Relaxed surfaces of Sr2Ni12As7 (P-6)

Miller indices refer to the conventional cell with roughly a = 9.4 Å, c = 3.9 Å. A slab's termination, or an adsorbate's site, needn't be the most stable one. Unless it was free, the lattice is the bulk crystal's, which may come from another functional.

A (10-10) slab (14 As, 24 Ni and 4 Sr atoms), relaxed in RPBE with the first 21 atoms held:
42
Lattice="3.9462 0 0 0 9.5812 0 0 0 30.6127" pbc="T T F"
As 0 1.566 6.406
Ni 1.973 3.423 6.9
As 0 4.753 6.861
Ni 1.973 5.956 7.085
Ni 0 8.928 7.223
Ni 1.973 0.998 7.704
As 1.973 8.072 8.146
Ni 0 2.862 8.419
Ni 0 6.599 8.517
Ni 1.973 4.687 9.379
As 1.973 2.377 9.811
Sr 0 0 10.125
Ni 1.973 7.025 10.45
As 0 5.657 10.677
Ni 0 3.228 10.957
Ni 1.973 1.56 12.176
As 1.973 8.621 12.363
Ni 0 7.246 12.504
Sr 1.973 4.791 12.891
As 0 2.441 13.247
Ni 0 0.1 13.365
As 0 6.269 14.755
Ni 1.973 8.171 14.769
Ni 1.973 1.495 14.892
Ni 0 3.883 15.226
As 0 0.018 15.651
Ni 1.973 5.781 16.044
As 1.973 3.322 16.489
Ni 0 7.561 16.723
Ni 0 1.926 16.938
Ni 1.973 9.508 17.298
As 1.973 7.236 18.126
Sr 0 4.818 18.411
Ni 1.973 2.212 18.781
As 0 0.787 18.99
Ni 0 7.995 19.307
Ni 0 2.574 20.495
Ni 1.973 6.449 20.52
As 1.973 3.806 20.816
Sr 1.973 0.14 21.38
Ni 0 4.968 21.365
As 0 7.283 21.587

A (10-10) slab (14 As, 24 Ni and 4 Sr atoms), relaxed in RPBE with the first 21 atoms held:
42
Lattice="3.9462 0 0 0 9.5812 0 0 0 30.6127" pbc="T T F"
As 0 7.281 6.538
Sr 1.973 0.138 6.758
Ni 0 4.962 6.753
As 1.973 3.8 7.305
Ni 0 2.57 7.632
Ni 1.973 6.436 7.597
Ni 0 7.998 8.821
As 0 0.796 9.152
Ni 1.973 2.22 9.353
Sr 0 4.808 9.707
As 1.973 7.209 9.978
Ni 1.973 9.51 10.786
Ni 0 1.934 11.225
Ni 0 7.547 11.397
As 1.973 3.333 11.641
Ni 1.973 5.787 12.067
As 0 0 12.456
Ni 0 3.898 12.902
Ni 1.973 1.482 13.23
As 0 6.274 13.365
Ni 1.973 8.17 13.353
Ni 0 0.085 14.748
As 0 2.437 14.86
Sr 1.973 4.796 15.225
Ni 0 7.227 15.655
As 1.973 8.611 15.759
Ni 1.973 1.538 15.931
Ni 0 3.218 17.129
As 0 5.622 17.475
Ni 1.973 7.081 17.7
Sr 0 0 17.987
As 1.973 2.381 18.293
Ni 1.973 4.697 18.736
Ni 0 6.62 19.608
Ni 0 2.884 19.68
As 1.973 8.092 19.985
Ni 1.973 1.014 20.407
Ni 0 8.949 20.898
Ni 1.973 5.968 21.033
Ni 1.973 3.434 21.213
As 0 4.766 21.256
As 0 1.592 21.702

A (10-10) slab with H added as an adsorbate (28 As, 1 H, 48 Ni and 8 Sr atoms), relaxed in RPBE with the first 42 atoms held:
85
Lattice="7.8924 0 0 0 9.5812 0 0 0 30.6127" pbc="T T F"
As 0 1.566 6.406
As 3.946 1.566 6.406
Ni 1.973 3.423 6.9
Ni 5.919 3.423 6.9
As 0 4.753 6.861
As 3.946 4.753 6.861
Ni 1.973 5.956 7.085
Ni 5.919 5.956 7.085
Ni 0 8.928 7.223
Ni 3.946 8.928 7.223
Ni 1.973 0.998 7.704
Ni 5.919 0.998 7.704
As 1.973 8.072 8.146
As 5.919 8.072 8.146
Ni 0 2.862 8.419
Ni 3.946 2.862 8.419
Ni 0 6.599 8.517
Ni 3.946 6.599 8.517
Ni 1.973 4.687 9.379
Ni 5.919 4.687 9.379
As 1.973 2.377 9.811
As 5.919 2.377 9.811
Sr 0 0 10.125
Sr 3.946 0 10.125
Ni 1.973 7.025 10.45
Ni 5.919 7.025 10.45
As 0 5.657 10.677
As 3.946 5.657 10.677
Ni 0 3.228 10.957
Ni 3.946 3.228 10.957
Ni 1.973 1.56 12.176
Ni 5.919 1.56 12.176
As 1.973 8.621 12.363
As 5.919 8.621 12.363
Ni 0 7.246 12.504
Ni 3.946 7.246 12.504
Sr 1.973 4.791 12.891
Sr 5.919 4.791 12.891
As 0 2.441 13.247
As 3.946 2.441 13.247
Ni 0 0.1 13.365
Ni 3.946 0.1 13.365
As 0 6.269 14.748
As 3.946 6.264 14.754
Ni 1.976 8.177 14.767
Ni 5.916 8.177 14.767
Ni 1.977 1.491 14.896
Ni 5.915 1.491 14.896
Ni 0 3.887 15.221
Ni 3.946 3.873 15.229
As 0 0.02 15.652
As 3.946 0.027 15.656
Ni 1.969 5.784 16.038
Ni 5.923 5.784 16.038
As 1.969 3.322 16.491
As 5.923 3.322 16.491
Ni 0 7.561 16.712
Ni 3.946 7.566 16.714
Ni 0 1.929 16.934
Ni 3.946 1.927 16.96
Ni 1.961 9.512 17.301
Ni 5.932 9.512 17.301
As 1.97 7.236 18.116
As 5.923 7.236 18.116
Sr 0 4.8 18.429
Sr 3.946 4.831 18.387
Ni 1.956 2.226 18.798
Ni 5.937 2.226 18.798
As 0 0.827 19.005
As 3.946 0.792 19.014
Ni 0 8.044 19.275
Ni 3.946 8.005 19.295
Ni 3.946 2.588 20.486
Ni 1.979 6.445 20.491
Ni 5.913 6.445 20.491
Ni 0 2.456 20.736
As 1.972 3.828 20.774
As 5.921 3.828 20.774
Ni 0 4.971 21.347
Ni 3.946 4.974 21.333
Sr 1.966 0.136 21.438
Sr 5.926 0.136 21.438
As 0 7.269 21.526
As 3.946 7.283 21.574
H 0 1.481 22.017

A (10-10) slab with CH3 added as an adsorbate (28 As, 1 C, 3 H, 48 Ni and 8 Sr atoms), relaxed in RPBE with the first 42 atoms held:
88
Lattice="7.8924 0 0 0 9.5812 0 0 0 30.6127" pbc="T T F"
As 0 1.566 6.406
As 3.946 1.566 6.406
Ni 1.973 3.423 6.9
Ni 5.919 3.423 6.9
As 0 4.753 6.861
As 3.946 4.753 6.861
Ni 1.973 5.956 7.085
Ni 5.919 5.956 7.085
Ni 0 8.928 7.223
Ni 3.946 8.928 7.223
Ni 1.973 0.998 7.704
Ni 5.919 0.998 7.704
As 1.973 8.072 8.146
As 5.919 8.072 8.146
Ni 0 2.862 8.419
Ni 3.946 2.862 8.419
Ni 0 6.599 8.517
Ni 3.946 6.599 8.517
Ni 1.973 4.687 9.379
Ni 5.919 4.687 9.379
As 1.973 2.377 9.811
As 5.919 2.377 9.811
Sr 0 0 10.125
Sr 3.946 0 10.125
Ni 1.973 7.025 10.45
Ni 5.919 7.025 10.45
As 0 5.657 10.677
As 3.946 5.657 10.677
Ni 0 3.228 10.957
Ni 3.946 3.228 10.957
Ni 1.973 1.56 12.176
Ni 5.919 1.56 12.176
As 1.973 8.621 12.363
As 5.919 8.621 12.363
Ni 0 7.246 12.504
Ni 3.946 7.246 12.504
Sr 1.973 4.791 12.891
Sr 5.919 4.791 12.891
As 0 2.441 13.247
As 3.946 2.441 13.247
Ni 0 0.1 13.365
Ni 3.946 0.1 13.365
As 0 6.27 14.746
As 3.946 6.263 14.754
Ni 1.973 8.179 14.767
Ni 5.919 8.179 14.767
Ni 1.973 1.492 14.895
Ni 5.919 1.492 14.895
Ni 0 3.884 15.221
Ni 3.946 3.871 15.228
As 0 0.029 15.655
As 3.946 0.032 15.655
Ni 1.968 5.786 16.036
Ni 5.924 5.786 16.036
As 1.968 3.322 16.491
As 5.924 3.322 16.491
Ni 0 7.566 16.708
Ni 3.946 7.57 16.71
Ni 0 1.93 16.952
Ni 3.946 1.931 16.959
Ni 1.964 9.518 17.304
Ni 5.929 9.518 17.304
As 1.968 7.241 18.111
As 5.925 7.241 18.111
Sr 0 4.799 18.421
Sr 3.946 4.837 18.375
Ni 1.954 2.231 18.81
Ni 5.939 2.232 18.81
As 0 0.845 19.037
As 3.947 0.797 19.009
Ni 3.947 8.01 19.287
Ni 0 8.054 19.274
Ni 3.946 2.588 20.492
Ni 1.979 6.448 20.478
Ni 5.914 6.447 20.478
As 1.974 3.843 20.747
As 5.919 3.843 20.747
Ni 0 2.42 20.832
Ni 0 4.972 21.323
Ni 3.946 4.98 21.329
Sr 1.965 0.134 21.423
Sr 5.927 0.135 21.423
As 0 7.26 21.519
As 3.947 7.286 21.565
C 0 1.636 22.791
H 0 0.564 23.124
H 0.869 2.083 23.307
H 7.025 2.084 23.309

A (10-10) slab (28 As, 48 Ni and 8 Sr atoms), relaxed in RPBE with the first 42 atoms held:
84
Lattice="7.8924 0 0 0 9.5812 0 0 0 30.6127" pbc="T T F"
As 0 1.566 6.406
As 3.946 1.566 6.406
Ni 1.973 3.423 6.9
Ni 5.919 3.423 6.9
As 0 4.753 6.861
As 3.946 4.753 6.861
Ni 1.973 5.956 7.085
Ni 5.919 5.956 7.085
Ni 0 8.928 7.223
Ni 3.946 8.928 7.223
Ni 1.973 0.998 7.704
Ni 5.919 0.998 7.704
As 1.973 8.072 8.146
As 5.919 8.072 8.146
Ni 0 2.862 8.419
Ni 3.946 2.862 8.419
Ni 0 6.599 8.517
Ni 3.946 6.599 8.517
Ni 1.973 4.687 9.379
Ni 5.919 4.687 9.379
As 1.973 2.377 9.811
As 5.919 2.377 9.811
Sr 0 0 10.125
Sr 3.946 0 10.125
Ni 1.973 7.025 10.45
Ni 5.919 7.025 10.45
As 0 5.657 10.677
As 3.946 5.657 10.677
Ni 0 3.228 10.957
Ni 3.946 3.228 10.957
Ni 1.973 1.56 12.176
Ni 5.919 1.56 12.176
As 1.973 8.621 12.363
As 5.919 8.621 12.363
Ni 0 7.246 12.504
Ni 3.946 7.246 12.504
Sr 1.973 4.791 12.891
Sr 5.919 4.791 12.891
As 0 2.441 13.247
As 3.946 2.441 13.247
Ni 0 0.1 13.365
Ni 3.946 0.1 13.365
As 0 6.265 14.755
As 3.946 6.265 14.755
Ni 1.973 8.165 14.766
Ni 5.919 8.165 14.766
Ni 1.973 1.5 14.887
Ni 5.919 1.5 14.887
Ni 0 3.879 15.225
Ni 3.946 3.879 15.226
As 0 0.015 15.648
As 3.946 0.015 15.648
Ni 1.973 5.78 16.045
Ni 5.919 5.78 16.045
As 1.973 3.32 16.49
As 5.919 3.32 16.49
Ni 0 7.557 16.723
Ni 3.946 7.557 16.723
Ni 0 1.923 16.937
Ni 3.946 1.923 16.937
Ni 1.973 9.509 17.283
Ni 5.92 9.509 17.283
As 1.973 7.235 18.126
As 5.919 7.235 18.126
Sr 0 4.816 18.411
Sr 3.946 4.817 18.412
Ni 1.973 2.208 18.782
Ni 5.919 2.208 18.782
As 0 0.782 18.987
As 3.946 0.782 18.988
Ni 0 7.989 19.309
Ni 3.946 7.99 19.309
Ni 0 2.572 20.491
Ni 3.946 2.572 20.491
Ni 1.973 6.448 20.524
Ni 5.92 6.448 20.524
As 1.973 3.802 20.813
As 5.919 3.802 20.813
Sr 1.973 0.138 21.38
Sr 5.92 0.138 21.38
Ni 0 4.964 21.364
Ni 3.946 4.963 21.364
As 0 7.28 21.59
As 3.946 7.28 21.59
